Relaxed crystal structures

HgZn2Se3 (Cc), relaxed in r2SCAN:
{"group": "Cc", "cell": {"a": 7.13, "b": 12.397, "c": 7.113, "beta": 109.11}, "sites": [["Hg", "4a", 0, 0.0874, 0], ["Zn", "4a", 0.0021, 0.417, 0.003], ["Zn", "4a", 0.003, 0.2545, 0.5045], ["Se", "4a", 0.1053, 0.4184, 0.3692], ["Se", "4a", 0.1373, 0.2628, 0.8716], ["Se", "4a", 0.1402, 0.0945, 0.3955]]}

Zn2SiSe4 (I-42m), relaxed in r2SCAN:
{"group": "I-42m", "cell": {"a": 5.719, "c": 10.269}, "sites": [["Zn", "4d", 0, 0.5, 0.25], ["Si", "2a", 0, 0, 0], ["Se", "8i", 0.2429, 0.2429, 0.1135]]}

Zn2SiSe4 (I-4), relaxed in r2SCAN:
{"group": "I-4", "cell": {"a": 5.431, "c": 11.057}, "sites": [["Zn", "2a", 0, 0, 0], ["Zn", "2c", 0, 0.5, 0.25], ["Si", "2b", 0, 0, 0.5], ["Se", "8g", 0.2813, 0.2488, 0.1275]]}

AgZn2GaSe4 (I-42m), relaxed in r2SCAN:
{"group": "I-42m", "cell": {"a": 5.823, "c": 11.212}, "sites": [["Ag", "2a", 0, 0, 0], ["Zn", "4d", 0, 0.5, 0.25], ["Ga", "2b", 0, 0, 0.5], ["Se", "8i", 0.2346, 0.2346, 0.3707]]}

HgZn2Se3 (Imm2), relaxed in r2SCAN:
{"group": "Imm2", "cell": {"a": 4.099, "b": 12.353, "c": 5.864}, "sites": [["Hg", "2a", 0, 0, 0], ["Zn", "4d", 0, 0.3307, -0.007], ["Se", "2b", 0, 0.5, 0.2093], ["Se", "4d", 0, 0.1772, 0.2594]]}
